Relaxed structures: KNbO3/CaSnO3 on SrTiO3(001)

Each layer is strained to the substrate's lattice, and an alloy is one ordered cell. In a superlattice, the layers' middles were held while the interfaces relaxed.

A superlattice of the two layers (Ca11K13Nb13O72Sn11), relaxed in r2SCAN:
120
Lattice="5.524 0 0 0 5.524 0 0 0 48.1392" pbc="T T T"
Sn 0.005 5.5 0.032
O 3.913 1.199 0.348
O 4.34 3.9 0.356
O 0.489 0.16 2.033
Ca 5.495 2.52 1.978
O 2.308 2.896 2
Ca 2.791 5.275 1.976
O 3.827 1.072 3.579
O 4.45 3.838 3.572
Sn 2.773 2.757 4.005
Sn 5.507 5.521 4.011
O 1.082 1.666 4.412
O 1.674 4.424 4.407
Ca 2.692 0.267 5.979
O 3.322 2.563 5.989
Ca 0.067 3.028 5.983
O 4.961 5.323 5.991
O 1.089 1.664 7.545
O 1.673 4.426 7.545
Sn 0 0 7.974
Sn 2.762 2.762 7.974
O 3.851 1.098 8.404
O 4.435 3.86 8.404
O 0.557 0.194 9.968
Ca 5.46 2.492 9.968
O 2.205 2.956 9.968
Ca 2.826 5.254 9.968
O 3.851 1.098 11.532
O 4.435 3.86 11.532
Sn 0 0 11.961
Sn 2.762 2.762 11.961
O 1.089 1.664 12.391
O 1.673 4.426 12.391
Ca 2.698 0.27 13.955
O 3.319 2.568 13.955
Ca 0.064 3.032 13.955
O 4.967 5.33 13.955
O 1.087 1.66 15.499
O 1.667 4.427 15.525
Sn 5.513 0.008 15.942
Sn 2.759 2.758 15.94
O 3.834 1.088 16.37
O 4.427 3.864 16.398
O 0.526 0.208 17.928
O 2.214 2.927 17.919
Ca 2.796 5.248 17.943
Ca 5.447 2.525 17.99
O 3.845 1.114 19.522
O 4.376 3.872 19.627
Sn 5.517 0.009 19.912
Sn 2.702 2.731 19.92
O 1.565 4.349 20.217
O 0.989 1.717 20.304
Ca 0.021 3.028 21.911
K 2.733 0.121 21.952
O 3.126 2.759 22.002
O 5.3 5.409 22.027
O 1.202 1.57 23.742
Nb 5.511 0.106 23.949
Nb 2.814 2.846 23.942
O 1.482 4.233 23.851
O 3.978 1.221 24.083
O 4.317 3.982 24.059
O 0.087 0.027 25.968
K 0.022 2.772 26.004
O 2.71 2.762 25.971
K 2.77 5.513 26.01
O 1.385 1.406 28.015
O 4.175 1.419 27.968
Nb 2.768 2.72 27.98
O 1.4 4.17 28.01
O 4.136 4.181 27.955
Nb 0.013 5.485 27.987
O 5.518 0.004 29.996
K 0.005 2.757 30.002
O 2.78 2.769 29.998
K 2.768 5.518 30.003
Nb 0 0 32.01
O 1.378 1.384 32.009
O 4.14 1.378 32.011
Nb 2.762 2.762 32.01
O 1.384 4.146 32.009
O 4.146 4.14 32.011
O 0.001 0 34.026
K 2.762 0 34.026
K 0 2.762 34.026
O 2.761 2.762 34.026
Nb 0 0 36.042
O 1.378 1.384 36.043
O 4.14 1.378 36.041
Nb 2.762 2.762 36.042
O 1.384 4.146 36.043
O 4.146 4.14 36.041
K 2.762 0 38.058
O 5.523 0 38.058
K 0 2.762 38.058
O 2.763 2.762 38.058
Nb 2.761 2.724 40.035
O 1.368 1.421 40.066
O 4.153 1.419 40.081
O 1.401 4.174 40.065
O 4.124 4.173 40.081
Nb 0.002 5.483 40.112
O 0.021 0.006 42.072
K 2.761 0.012 42.085
K 0 2.768 42.085
O 2.737 2.77 42.102
Nb 2.767 2.82 44.047
O 1.395 1.367 44.138
O 4.131 1.37 44.056
O 1.371 4.126 44.139
O 4.155 4.128 44.058
Nb 5.516 0.059 44.166
K 2.757 0.045 46.081
K 5.522 2.811 46.086
O 5.417 5.521 46.092
O 2.88 2.754 46.155
O 1.159 1.646 48.041
O 1.672 4.38 48.045
Nb 2.706 2.749 48.109
